Relaxed point defects in Cu2CdSiTe2S2 (Fmm2)

Each is one defect in a periodic cell, named by the atoms that it adds and removes. Nearby atoms may have rearranged, and its site needn't be the most stable one. Unless it was free, the lattice is the bulk crystal's, which may come from another functional.

One S vacancy (Cd6Cu12S11Si6Te12, charge -2), loosely relaxed in r2SCAN:
47
Lattice="-4.0979 8.2659 5.5021 -4.0979 8.2659 -5.5021 -8.1957 -8.2659 0" pbc="T T T"
Cu -6.261 6.224 -5.38
Cd -10.857 0.005 -4.427
S -5.893 4.137 -4.397
S -6.505 8.268 -4.384
S -10.526 4.203 -4.324
Si -8.178 -0.026 -3.329
Si -8.244 8.278 -3.181
Si -12.308 4.063 -3.067
Si -4.137 4.193 -3.117
Cd -8.189 4.1 -3.04
Te -4.042 6.286 -1.792
Te -12.276 1.977 -1.741
Te -8.223 10.227 -1.593
Te -8.155 -1.895 -1.523
Te -8.198 1.831 -1.521
Te -4.12 2.284 -1.454
Te -8.174 6.387 -1.499
Te -12.355 6.004 -1.413
Cu -14.587 5.798 -0.256
Cu -6.374 -5.857 -0.181
Cu -10.298 -2.094 -0.088
Cu -10.329 2.129 -0.077
Cu -5.986 6.169 -0.099
Cu -6.084 10.258 -0.133
Cu -6.209 2.037 0.039
Cu -10.231 6.235 0.034
Cu -10.226 10.342 0.018
Cu -6.202 -2.029 0.075
Cu -2.11 2.062 0.137
S -10.531 -0.016 1.014
S -6.51 4.133 1.021
S -5.83 8.238 1.028
S -6.51 12.251 1.028
S -9.915 -4.1 1.077
S -5.976 0.001 1.142
S -9.999 4.121 1.079
S -10.304 8.285 1.084
Cd -4.118 4.151 2.179
Si -12.282 0.02 2.292
Cd -12.386 4.235 2.273
Cd -8.309 -0.028 2.395
Si -8.244 4.135 2.352
Cd -8.087 8.319 2.37
Te -12.455 1.963 3.857
Te -4.279 6.336 3.882
Te -8.244 6.037 3.996
Te -8.267 2.212 4.066

One S vacancy (Cd6Cu12S11Si6Te12, charge -1, atomic moments summing to 0.5 μB), loosely relaxed in r2SCAN:
47
Lattice="-4.0979 8.2659 5.5021 -4.0979 8.2659 -5.5021 -8.1957 -8.2659 0" pbc="T T T"
Cu -6.279 6.227 -5.379
S -5.881 4.141 -4.411
S -6.542 8.266 -4.386
Cd -10.667 0.005 -4.337
S -10.523 4.237 -4.34
Si -8.176 -0.004 -3.208
Si -8.268 8.274 -3.175
Si -12.321 4.07 -3.098
Cd -8.175 4.141 -3.072
Si -4.121 4.184 -3.134
Te -12.279 1.944 -1.823
Te -4.041 6.295 -1.839
Te -8.231 10.205 -1.563
Te -8.169 -1.91 -1.515
Te -8.204 1.879 -1.511
Te -4.131 2.28 -1.479
Te -8.201 6.388 -1.484
Te -12.344 6.001 -1.442
Cu -14.544 5.715 -0.279
Cu -6.308 -5.774 -0.248
Cu -10.342 -2.073 -0.089
Cu -10.377 2.109 -0.099
Cu -5.996 6.197 -0.123
Cu -6.064 10.226 -0.15
Cu -6.193 2.062 0.042
Cu -10.257 6.214 0.047
Cu -10.235 10.346 0.033
Cu -6.166 -2.009 0.053
Cu -2.161 2.07 0.162
S -10.545 -0.006 1.017
S -6.489 4.157 1.01
S -5.828 8.23 1.048
S -6.461 12.207 1.046
S -9.947 -4.088 1.066
S -5.991 0.016 1.138
S -10.005 4.102 1.066
S -10.439 8.277 1.077
Cd -4.125 4.139 2.243
Si -12.281 0.006 2.316
Si -8.238 4.147 2.329
Cd -12.349 4.169 2.314
Cd -8.139 8.328 2.34
Cd -8.318 -0.031 2.378
Te -4.259 6.348 3.944
Te -12.448 1.911 3.953
Te -8.222 2.218 4.02
Te -8.239 6.056 3.962

One Te vacancy (Cd6Cu12S12Si6Te11, charge +2), relaxed in r2SCAN:
47
Lattice="-4.0979 8.2659 5.5021 -4.0979 8.2659 -5.5021 -8.1957 -8.2659 0" pbc="T T T"
Cu -6.1 6.224 -5.484
S -5.801 4.19 -4.402
Cd -4.146 7.762 -3.621
Cd -8.26 4.254 -3.304
Si -8.259 0.042 -3.24
Si -4.07 4.143 -3.109
Si -8.202 8.3 -3.145
Te -8.402 1.995 -1.69
Te -4.244 2.165 -1.581
Te -12.283 5.783 -1.571
Te -8.013 10.229 -1.564
Te -8.042 -1.814 -1.543
Te -3.951 6.064 -1.461
Te -8.134 6.375 -1.541
Cu -2.148 1.957 -0.2
Cu -6.358 2.028 -0.073
Cu -14.346 6.192 -0.05
Cu -5.946 -2 0.017
Cu -10.207 6.188 -0.046
Cu -6.079 6.171 -0.032
Cu -10.056 10.38 0.017
Cu -9.968 -2.253 0.071
Cu -9.935 1.969 0.358
Cu -6.406 10.267 0.409
S -6.525 -4.098 0.83
S -10.624 8.253 0.928
S -2.381 0.016 1
S -1.972 3.916 1.006
S -6.52 4.092 0.958
S -5.778 8.225 1.019
S -14.093 8.278 0.963
S -10.45 -0.081 1.086
S -5.881 0.037 1.113
S -9.989 4.116 1.079
S -6.399 12.409 1.091
Si -8.371 -3.453 1.654
Cd -8.265 8.297 2.147
Si -12.248 -0.003 2.322
Si -8.215 4.147 2.334
Cd -4.339 4.15 2.303
Cd -12.302 4.192 2.372
Cd -8.167 -0.011 2.506
Te -12.31 1.902 3.918
Te -8.11 6.108 3.871
Te -4.075 6.341 3.944
Te -8.076 2.289 4.038
Cu -10.227 2.046 5.35

One Cu vacancy (Cd6Cu11S12Si6Te12, charge -1), loosely relaxed in r2SCAN:
47
Lattice="-4.0979 8.2659 5.5021 -4.0979 8.2659 -5.5021 -8.1957 -8.2659 0" pbc="T T T"
S -5.874 4.12 -4.456
Cd -12.212 0.043 -3.278
Cd -8.33 4.097 -3.279
Si -8.216 -0.058 -3.217
Si -4.111 4.124 -3.203
Si -12.275 4.188 -3.217
Si -8.182 8.269 -3.204
Te -8.165 -1.938 -1.552
Te -8.188 1.881 -1.605
Te -12.279 2.243 -1.583
Te -12.308 6.065 -1.568
Te -4.099 6.063 -1.614
Te -8.177 6.323 -1.599
Te -8.23 10.167 -1.574
Te -4.046 2.225 -1.547
Cu -6.14 2.086 -0.054
Cu -1.934 2.066 -0.086
Cu -10.33 10.347 -0.082
Cu -6.17 10.299 -0.058
Cu -10.262 -2.067 -0.049
Cu -6.144 -1.984 0.02
Cu -10.23 2.084 -0.022
Cu -14.337 6.125 0.006
Cu -10.236 6.205 -0.05
Cu -6.136 6.212 -0.042
S -9.961 -4.127 1.04
S -6.496 -4.063 0.967
S -10.554 -0.013 1.002
S -2.327 0.006 1.005
S -9.939 4.15 1.041
S -6.437 4.135 0.991
S -14.009 8.167 1.004
S -10.536 8.254 1.002
S -5.861 8.254 1.038
S -6.44 12.336 1.021
S -5.865 0.043 1.063
Cd -8.237 0.084 2.342
Cd -12.316 4.058 2.338
Si -8.18 4.125 2.321
Cd -4.117 4.125 2.261
Cd -8.231 8.286 2.27
Si -4.108 8.278 2.327
Te -8.193 6.067 3.926
Te -4.087 6.325 3.939
Te -12.118 1.852 3.99
Te -8.331 2.279 3.994
Cu -6.152 6.2 5.48

One Cd vacancy (Cd5Cu12S12Si6Te12, charge -2), loosely relaxed in r2SCAN:
47
Lattice="-4.0979 8.2659 5.5021 -4.0979 8.2659 -5.5021 -8.1957 -8.2659 0" pbc="T T T"
Cu -10.231 2.055 -5.455
Cu -6.175 6.226 -5.472
S -9.887 0.014 -4.418
S -5.863 4.134 -4.436
Si -8.149 -0.004 -3.245
Cd -8.218 4.132 -3.193
Si -8.228 8.27 -3.248
Si -12.287 4.034 -3.135
Si -4.106 4.231 -3.138
Te -12.299 1.964 -1.776
Te -4.076 6.294 -1.788
Te -8.18 -1.936 -1.6
Te -8.199 1.884 -1.575
Te -8.169 6.366 -1.567
Te -8.197 10.185 -1.605
Te -4.063 2.278 -1.527
Te -12.304 5.982 -1.54
Cu -10.337 -2.076 -0.105
Cu -10.364 2.079 -0.112
Cu -6.012 6.215 -0.117
Cu -6.058 10.36 -0.112
Cu -6.165 -2.057 -0.038
Cu -6.163 2.069 -0.048
Cu -10.231 6.201 -0.05
Cu -10.219 10.355 -0.038
Cu -2.039 2.065 0.06
Cu -14.325 6.245 0.055
S -9.925 -4.104 1.037
S -6.432 -4.133 1.035
S -10.548 -0.018 1.005
S -2.412 -0.002 1.038
S -9.958 4.109 1.011
S -6.432 4.151 0.978
S -10.437 8.264 1.02
S -5.838 8.27 1.041
S -6.47 12.375 0.996
S -5.951 -0.004 1.058
Cd -12.35 4.098 2.249
Si -12.289 -0.006 2.323
Cd -8.271 -0.041 2.329
Si -8.193 4.131 2.276
Cd -4.089 4.169 2.258
Cd -8.156 8.316 2.326
Te -8.192 2.229 3.938
Te -8.186 6.029 3.921
Te -12.278 1.896 3.959
Te -4.087 6.355 3.981

One Si vacancy (Cd6Cu12S12Si5Te12, charge -4), loosely relaxed in r2SCAN:
47
Lattice="-4.0979 8.2659 5.5021 -4.0979 8.2659 -5.5021 -8.1957 -8.2659 0" pbc="T T T"
Cd -4.118 8.289 -3.367
Cd -8.235 4.146 -3.33
Si -8.146 -0.004 -3.242
Si -12.312 4.146 -3.169
Si -4.071 4.111 -3.159
Si -8.236 8.27 -3.238
Te -8.174 1.937 -1.663
Te -8.205 10.21 -1.681
Te -8.162 -1.926 -1.646
Te -12.279 2.185 -1.563
Te -4.08 6.085 -1.599
Te -8.189 6.325 -1.639
Te -4.054 2.231 -1.478
Te -12.296 6.025 -1.511
Cu -6.296 -6.184 -0.064
Cu -6.164 -2.042 -0.051
Cu -10.202 10.33 -0.062
Cu -10.207 -1.954 -0.03
Cu -10.191 2.032 -0.016
Cu -6.182 2.099 -0.044
Cu -1.869 2.154 -0.016
Cu -14.434 6.119 0.016
Cu -10.211 6.176 -0.034
Cu -6.158 6.298 -0.031
Cu -6.214 10.24 -0.02
Cu -10.164 14.408 -0.043
S -6.477 -4.111 1.007
S -10.395 0.028 0.98
S -5.916 0.011 1.034
S -2.411 -0.018 0.964
S -6.446 4.158 1.002
S -13.981 8.247 0.996
S -10.47 8.253 1
S -5.995 8.26 1.028
S -9.958 -4.047 1.079
S -9.931 4.12 1.056
S -9.93 12.345 1.076
S -6.419 12.312 1.069
Cd -8.322 -0.017 2.239
Cd -8.103 8.298 2.234
Si -8.185 4.13 2.311
Cd -4.144 4.359 2.432
Cd -12.318 3.919 2.501
Te -12.303 1.641 3.878
Te -8.18 6.033 3.949
Te -8.199 2.221 3.973
Te -4.072 6.517 3.982

One Si vacancy (Cd6Cu12S12Si5Te12, charge -3, atomic moments summing to 0.7 μB), loosely relaxed in r2SCAN:
47
Lattice="-4.0979 8.2659 5.5021 -4.0979 8.2659 -5.5021 -8.1957 -8.2659 0" pbc="T T T"
Cd -8.223 4.141 -3.297
Cd -4.129 8.273 -3.297
Si -8.133 -0.046 -3.229
Si -12.31 4.126 -3.167
Si -4.07 4.125 -3.161
Si -8.25 8.3 -3.228
Te -8.163 -2.019 -1.668
Te -8.172 1.899 -1.655
Te -8.211 10.28 -1.701
Te -4.079 6.071 -1.571
Te -8.195 6.356 -1.626
Te -12.276 2.183 -1.545
Te -4.074 2.221 -1.507
Te -12.286 6.03 -1.544
Cu -10.197 10.334 -0.059
Cu -6.224 -6.188 -0.03
Cu -10.187 -1.958 -0.034
Cu -6.177 -2.05 -0.049
Cu -10.184 2.008 -0.011
Cu -6.188 2.109 -0.042
Cu -1.937 2.157 -0.014
Cu -14.393 6.152 -0.005
Cu -10.22 6.157 -0.033
Cu -6.164 6.321 -0.02
Cu -6.223 10.253 -0.035
Cu -10.175 14.427 -0.045
S -6.473 -4.133 1.009
S -10.407 0.008 0.998
S -5.91 0.013 1.018
S -2.414 -0.014 0.994
S -6.46 4.172 0.997
S -13.984 8.249 1.038
S -10.479 8.243 0.986
S -5.987 8.288 1.038
S -6.424 12.343 1.038
S -9.959 -4.063 1.065
S -9.936 4.098 1.054
S -9.923 12.372 1.057
Cd -8.303 -0.014 2.21
Cd -8.119 8.289 2.208
Si -8.19 4.129 2.326
Cd -4.152 4.446 2.35
Cd -12.308 3.823 2.388
Te -8.191 6.042 3.947
Te -12.292 1.591 3.988
Te -8.185 2.202 3.962
Te -4.07 6.615 4.015

One interstitial S atom (Cd6Cu12S13Si6Te12, charge -2), loosely relaxed in r2SCAN:
49
Lattice="-4.0979 8.2659 5.5021 -4.0979 8.2659 -5.5021 -8.1957 -8.2659 0" pbc="T T T"
S -10.454 3.57 -4.549
S -6.213 8.324 -4.468
S -9.932 0.006 -4.374
S -6.057 4.144 -4.381
Si -12.101 4.519 -3.285
Si -8.046 8.43 -3.26
Si -4.27 4.149 -3.168
Si -8.141 -0.083 -3.133
Cd -12.223 0.047 -3.081
Cd -8.383 4.008 -3.127
Te -8.377 -2.259 -1.934
Te -8.267 6.399 -1.697
Te -12.197 2.318 -1.573
Te -4.017 2.295 -1.528
Te -4.201 6.042 -1.526
Te -8.051 10.186 -1.467
Te -8.085 1.764 -1.421
Te -12.485 5.842 -1.031
Cu -6.423 -2.856 -0.421
Cu -10.284 -2.16 -0.073
Cu -1.873 2.129 -0.059
Cu -6.306 6.372 -0.085
Cu -2.142 -2.032 0.034
Cu -10.229 2.037 0.005
Cu -10.204 6.321 -0.004
Cu -10.155 10.377 0.038
Cu -5.975 10.46 0.02
Cu -6.008 2.45 0.064
Cu -14.665 6.327 0.195
S -6.776 12.451 0.943
S -10.672 -0.08 0.984
S -5.506 0.451 0.963
S -9.715 4.151 0.959
S -9.89 -4.127 1.084
S -6.313 4.387 1.114
S -10.479 8.319 1.075
S -5.987 8.354 1.061
S -7.233 -1.881 1.448
Cd -12.342 3.97 1.561
Cd -3.966 4.112 2.344
Si -8.092 4.162 2.33
Si -4.215 8.268 2.275
Cd -8.252 8.261 2.435
Cd -8.642 -0.218 2.62
Te -12.225 2.006 3.73
Te -7.992 2.144 3.854
Te -4.215 6.387 3.939
Te -8.314 6.001 4.047
Cu -10.142 1.73 5.183

One interstitial S atom (Cd6Cu12S13Si6Te12, charge -1, atomic moments summing to 0.8 μB), loosely relaxed in r2SCAN:
49
Lattice="-4.0979 8.2659 5.5021 -4.0979 8.2659 -5.5021 -8.1957 -8.2659 0" pbc="T T T"
S -10.403 3.609 -4.567
S -6.254 8.289 -4.474
S -9.942 0.018 -4.385
S -5.965 4.127 -4.415
Si -12.145 4.421 -3.277
Si -8.081 8.403 -3.262
Si -8.143 -0.009 -3.167
Cd -8.305 4.051 -3.152
Si -4.201 4.127 -3.166
Cd -12.262 0.061 -3.096
Te -8.323 -2.082 -1.774
Te -8.297 6.397 -1.675
Te -12.179 2.335 -1.589
Te -8.07 1.826 -1.46
Te -4.014 2.26 -1.534
Te -4.195 6.035 -1.549
Te -8.041 10.196 -1.504
Te -12.523 5.894 -1.095
Cu -6.325 -2.712 -0.31
Cu -10.322 -2.153 -0.064
Cu -6.306 6.376 -0.11
Cu -2.117 -2.06 0.021
Cu -10.195 2.033 -0.033
Cu -1.907 2.091 -0.037
Cu -10.265 6.267 -0.004
Cu -10.121 10.358 0.003
Cu -5.98 10.472 -0.015
Cu -5.999 2.401 0.058
Cu -14.665 6.315 0.202
S -10.696 -0.057 0.948
S -5.565 0.396 0.969
S -9.811 4.126 0.985
S -10.494 8.308 1.038
S -5.977 8.362 1.03
S -6.62 12.451 1.01
S -9.903 -4.144 1.05
S -6.369 4.365 1.05
S -7.287 -1.949 1.539
Cd -12.308 4.036 1.919
Si -8.123 4.13 2.296
Cd -4.02 4.087 2.277
Si -4.224 8.252 2.264
Cd -8.258 8.273 2.375
Cd -8.735 -0.184 2.604
Te -12.238 1.936 3.802
Te -7.977 2.137 3.833
Te -4.203 6.339 3.912
Te -8.266 5.995 3.987
Cu -10.114 1.768 5.204

One interstitial Te atom (Cd6Cu12S12Si6Te13, charge -2), loosely relaxed in r2SCAN:
49
Lattice="-4.0979 8.2659 5.5021 -4.0979 8.2659 -5.5021 -8.1957 -8.2659 0" pbc="T T T"
Cu -10.344 1.947 -5.457
S -6.079 4.221 -4.356
S -10.068 0.091 -4.152
Si -12.31 4.436 -3.266
Si -4.304 4.101 -3.159
Si -8.203 8.263 -3.247
Si -8.206 0.037 -3.079
Cd -8.412 4.059 -3.135
Cd -4.305 8.257 -3.08
Te -8.149 -2.056 -1.671
Te -12.342 2.303 -1.687
Te -4.113 5.995 -1.557
Te -8.274 6.366 -1.577
Te -12.714 8.146 -1.621
Te -8.228 10.142 -1.576
Te -4.138 2.209 -1.549
Te -8.226 1.881 -1.404
Te -12.259 5.452 -0.556
Cu -1.997 2.036 -0.153
Cu -6.082 -2.165 -0.121
Cu -10.203 -2.103 -0.086
Cu -6.179 6.281 -0.097
Cu -6.145 10.408 -0.06
Cu -6.137 2.134 0.011
Cu -10.375 2.182 -0.011
Cu -10.214 10.487 0.041
Cu -14.504 6.395 0.174
Cu -10.071 6.42 0.26
S -10.79 0.013 0.791
S -6.414 -4.253 0.918
S -9.996 -4.223 0.929
S -5.753 0.009 0.922
S -2.33 0.02 0.979
S -9.647 4.191 1.036
S -6.194 4.216 0.999
S -5.976 8.318 1
S -6.775 12.391 0.999
S -10.552 8.471 1.125
Cd -8.092 -1.299 1.531
Cd -12.377 4.034 1.903
Si -7.946 4.237 2.245
Cd -8.235 8.318 2.244
Si -4.169 8.262 2.202
Cd -3.941 4.139 2.325
Te -12.256 1.948 3.788
Te -8.097 6.132 3.894
Te -4.074 6.394 3.937
Te -8.135 2.612 4.069
Cu -6.12 6.229 5.492

One interstitial Te atom (Cd6Cu12S12Si6Te13, charge -1, atomic moments summing to 0.7 μB), loosely relaxed in r2SCAN:
49
Lattice="-4.0979 8.2659 5.5021 -4.0979 8.2659 -5.5021 -8.1957 -8.2659 0" pbc="T T T"
S -6.049 4.207 -4.368
S -10.066 0.111 -4.161
Si -12.29 4.367 -3.271
Cd -8.388 4.064 -3.16
Si -8.2 8.273 -3.243
Si -8.206 0.044 -3.072
Si -4.288 4.113 -3.144
Cd -4.307 8.25 -3.09
Te -8.168 -2.044 -1.669
Te -12.329 2.287 -1.668
Te -8.256 6.362 -1.595
Te -12.847 8.101 -1.61
Te -8.208 10.151 -1.576
Te -4.136 2.23 -1.521
Te -4.12 6.007 -1.542
Te -8.22 1.898 -1.414
Te -12.266 5.447 -0.654
Cu -10.213 -2.088 -0.072
Cu -6.098 -2.145 -0.126
Cu -2.001 2.065 -0.128
Cu -6.188 6.287 -0.085
Cu -6.145 2.145 0.024
Cu -10.361 2.183 -0.002
Cu -6.147 10.408 -0.049
Cu -10.175 10.436 0.084
Cu -14.503 6.383 0.195
Cu -10.075 6.381 0.205
S -10.788 0.025 0.807
S -6.409 -4.252 0.892
S -5.773 0.023 0.948
S -9.993 -4.19 0.959
S -2.331 0.025 0.978
S -9.694 4.19 1.049
S -6.233 4.229 1.004
S -5.989 8.323 1.008
S -6.745 12.4 1.014
S -10.546 8.407 1.124
Cd -8.092 -1.301 1.512
Cd -12.381 4.058 1.92
Si -4.182 8.272 2.207
Cd -3.978 4.148 2.327
Si -7.979 4.258 2.252
Cd -8.233 8.335 2.285
Te -12.267 1.957 3.795
Te -8.108 6.127 3.916
Te -4.083 6.401 3.937
Te -8.036 2.536 4.015
Cu -10.239 1.964 5.43
Cu -6.118 6.228 5.498

One interstitial Cu atom (Cd6Cu13S12Si6Te12, charge +1), relaxed in r2SCAN:
49
Lattice="-4.0979 8.2659 5.5021 -4.0979 8.2659 -5.5021 -8.1957 -8.2659 0" pbc="T T T"
Si -12.346 4.039 -3.258
Cd -8.189 4.024 -3.294
Si -8.016 8.275 -3.263
Si -8.187 -0.036 -3.196
Si -4.127 4.086 -3.213
Cd -4.07 8.209 -3.236
Cu -10.443 7.067 -2.695
Te -8.074 6.304 -1.656
Te -8.19 1.863 -1.567
Te -12.313 2.168 -1.59
Te -4.106 2.178 -1.573
Te -12.415 5.937 -1.576
Te -4.144 5.987 -1.598
Te -8.171 10.141 -1.607
Te -8.173 -1.936 -1.545
Cu -10.23 6.23 -0.196
Cu -10.28 -2.106 -0.101
Cu -10.261 2.132 -0.074
Cu -2.023 2.074 -0.107
Cu -10.229 10.296 -0.058
Cu -6.161 2.105 -0.027
Cu -6.114 6.219 0.048
Cu -6.172 10.354 -0.043
Cu -6.162 -2.055 0.105
Cu -14.48 6.252 0.092
S -10.733 -0.018 0.854
S -2.208 -0.02 0.919
S -9.987 -4.16 0.98
S -6.465 -4.173 0.992
S -5.723 0.022 1.043
S -6.469 4.137 0.99
S -9.972 4.168 0.979
S -10.557 8.231 0.957
S -14.039 8.284 1.029
S -5.974 8.285 1.04
S -9.952 12.358 0.977
S -6.455 12.393 1.007
Cd -4.145 4.091 2.236
Cd -12.312 4.133 2.262
Si -8.23 4.137 2.272
Cd -8.309 8.215 2.297
Si -4.21 8.246 2.272
Cd -8.749 0.004 2.365
Te -12.266 1.883 3.879
Te -8.166 2.202 3.889
Te -8.243 5.99 3.94
Te -4.108 6.318 3.886
Cu -10.215 2.073 5.427
Cu -6.166 6.163 5.409

One interstitial Cd atom (Cd7Cu12S12Si6Te12, charge +2), loosely relaxed in r2SCAN:
49
Lattice="-4.0979 8.2659 5.5021 -4.0979 8.2659 -5.5021 -8.1957 -8.2659 0" pbc="T T T"
Si -8.248 -0.027 -3.278
Si -3.902 4.127 -3.33
Si -12.554 4.159 -3.322
Si -8.229 8.336 -3.271
Cd -4.178 8.276 -3.329
Cd -9.778 4.186 -2.117
Cd -6.629 4.163 -2.068
Te -12.392 2.231 -1.664
Te -4.052 2.195 -1.681
Te -4.049 6.043 -1.67
Te -12.415 6.079 -1.681
Te -8.228 -1.875 -1.577
Te -8.228 10.193 -1.597
Te -8.23 1.831 -1.543
Te -8.209 6.491 -1.498
Cu -6.104 2.129 -0.08
Cu -2.089 2.055 -0.064
Cu -10.359 2.173 -0.065
Cu -10.38 6.149 -0.111
Cu -6.185 10.283 -0.062
Cu -6.2 -6.133 -0.017
Cu -10.284 -1.964 -0.049
Cu -6.208 -2.025 -0.025
Cu -6.077 6.166 -0.029
Cu -14.386 6.269 -0.047
Cu -10.252 10.343 -0.027
S -10.167 -4.1 0.919
S -10.597 8.237 0.947
S -6.292 12.396 0.892
S -6.631 -4.098 0.994
S -5.892 0.038 0.997
S -2.392 -0.014 0.951
S -10.592 0.07 0.968
S -6.47 4.131 1.04
S -5.871 8.244 1.016
S -14.101 8.305 0.997
S -9.832 12.387 1.021
S -9.997 4.157 1.072
Cd -8.264 0.104 2.223
Cd -8.267 8.19 2.205
Cd -12.322 4.145 2.328
Cd -4.174 4.178 2.322
Si -4.127 8.29 2.301
Si -8.236 4.145 2.358
Te -12.323 1.913 3.935
Te -4.134 6.387 3.945
Te -8.221 2.236 3.974
Te -8.233 6.049 3.958
Cu -6.181 6.162 5.486

One interstitial Si atom (Cd6Cu12S12Si7Te12, charge +2), loosely relaxed in r2SCAN:
49
Lattice="-4.0979 8.2659 5.5021 -4.0979 8.2659 -5.5021 -8.1957 -8.2659 0" pbc="T T T"
S -10.566 3.625 -4.476
S -6.157 8.311 -4.53
Cd -8.12 3.93 -3.322
Cd -12.122 0.034 -3.157
Si -12.33 3.94 -3.235
Si -4.06 4.183 -3.213
Si -7.83 8.506 -3.21
Si -8.106 -0.067 -3.133
Te -8.28 6.371 -1.855
Te -12.114 6.001 -1.718
Te -3.997 2.292 -1.563
Te -4.223 6.063 -1.571
Te -8.255 -1.987 -1.508
Te -8.14 1.838 -1.502
Te -12.263 2.195 -1.452
Te -8.065 10.247 -1.474
Cu -6.267 -2.742 -0.15
Cu -14.275 6.233 -0.154
Cu -1.946 2.107 -0.05
Cu -6.074 2.402 -0.116
Cu -10.378 -2.109 -0.032
Cu -10.187 2.045 0.03
Cu -6.268 6.303 -0.031
Cu -10.236 6.151 0.094
Cu -10.136 10.287 0.071
Cu -6.104 10.432 0.063
S -10.751 -0.046 0.937
S -9.978 -4.149 1.031
S -6.472 4.299 1.03
S -10.489 8.213 1.02
S -6.088 8.313 1.04
S -9.893 12.387 1
S -6.405 12.496 0.997
S -5.527 0.53 1.148
S -9.914 4.109 1.053
S -13.95 8.144 1.072
Si -6.153 -1.47 1.739
Cd -12.284 4.152 2.221
Si -4.312 8.235 2.226
Cd -4.144 4.104 2.257
Si -8.192 4.16 2.355
Cd -8.319 8.274 2.437
Cd -9.455 0.021 3.096
Te -12.279 1.885 3.829
Te -7.976 2.183 3.906
Te -4.105 6.337 3.895
Te -8.247 6.021 4.051
Cu -10.151 1.723 5.244
Cu -6.124 6.214 5.482

Te in place of one Cu atom (Cd6Cu11S12Si6Te13, charge +3), loosely relaxed in r2SCAN:
48
Lattice="-4.0979 8.2659 5.5021 -4.0979 8.2659 -5.5021 -8.1957 -8.2659 0" pbc="T T T"
Te -10.128 2.232 -5.165
Si -8.176 -0.092 -3.205
Si -4.054 4.098 -3.193
Cd -4.244 8.209 -3.207
Si -8.25 8.275 -3.211
Si -12.361 4.225 -3.141
Cd -8.027 4.173 -3.125
Te -8.19 -1.964 -1.553
Te -8.264 1.863 -1.628
Te -12.264 2.222 -1.632
Te -4.081 2.183 -1.566
Te -4.06 5.997 -1.573
Te -8.196 10.188 -1.606
Te -12.302 6.08 -1.506
Te -8.194 6.396 -1.532
Cu -6.137 -1.813 -0.128
Cu -6.218 2.099 -0.126
Cu -14.379 5.956 -0.087
Cu -6.126 10.249 -0.096
Cu -10.25 -2.05 -0.009
Cu -10.277 2.086 -0.043
Cu -10.239 6.19 -0.012
Cu -6.119 6.203 -0.05
Cu -2.12 2.101 0.066
Cu -10.128 10.322 0.083
S -6.462 4.134 0.939
S -9.951 -4.096 1.036
S -10.548 0.018 0.975
S -2.406 -0.015 0.983
S -5.915 0.111 1.033
S -9.963 4.108 1.013
S -10.534 8.238 0.998
S -5.855 8.236 0.994
S -6.417 12.257 0.996
S -9.893 12.403 1.029
S -14.055 7.904 1.057
S -6.417 -3.649 1.19
Cd -8.288 -0.085 2.211
Cd -4.156 4.141 2.219
Cd -12.297 4.17 2.207
Si -8.197 4.182 2.241
Si -4.109 8.204 2.247
Cd -8.212 8.244 2.252
Te -12.479 1.888 3.867
Te -7.933 2.191 3.856
Te -8.171 6.026 3.924
Te -4.115 6.332 3.921
Cu -6.15 6.195 5.485

Te in place of one Cu atom (Cd6Cu11S12Si6Te13, charge +1), loosely relaxed in r2SCAN:
48
Lattice="-4.0979 8.2659 5.5021 -4.0979 8.2659 -5.5021 -8.1957 -8.2659 0" pbc="T T T"
Te -9.702 3.161 -5.075
Cd -12.255 0.007 -3.376
Si -8.181 -0.091 -3.172
Cd -7.781 3.995 -3.182
Si -3.984 4.06 -3.219
Si -8.171 8.212 -3.226
Si -12.686 4.222 -3.116
Te -12.258 2.213 -1.668
Te -4.153 6.039 -1.706
Te -8.264 -2.022 -1.574
Te -4.016 2.185 -1.559
Te -8.28 6.251 -1.636
Te -8.099 10.072 -1.563
Te -8.129 1.792 -1.49
Te -12.516 6.086 -1.45
Cu -6.224 6.252 -0.153
Cu -10.383 -2.128 -0.096
Cu -6.259 -1.722 -0.118
Cu -1.913 1.991 -0.123
Cu -10.242 2.083 -0.064
Cu -10.339 6.153 -0.055
Cu -6.047 10.257 -0.062
Cu -6.053 2.167 -0.011
Cu -10.13 10.215 -0.017
Cu -14.511 6.133 0.123
S -10.651 -0.049 0.891
S -6.49 4.215 0.936
S -9.749 12.312 0.927
S -10.177 -4.185 0.977
S -2.342 -0.074 0.953
S -9.984 4.106 1.026
S -13.966 8.15 1.023
S -10.52 8.183 1.019
S -5.909 8.21 1.002
S -6.326 12.281 1.021
S -5.867 0.158 1.088
S -6.783 -3.26 1.564
Cd -8.424 -0.101 2.165
Cd -4.281 3.985 2.262
Si -8.212 4.141 2.253
Cd -8.216 8.235 2.284
Si -4.164 8.198 2.263
Cd -12.28 3.961 2.358
Te -7.966 2.132 3.774
Te -12.103 1.729 3.946
Te -4.123 6.234 3.888
Te -8.234 6.013 3.951
Cu -6.159 6.141 5.446
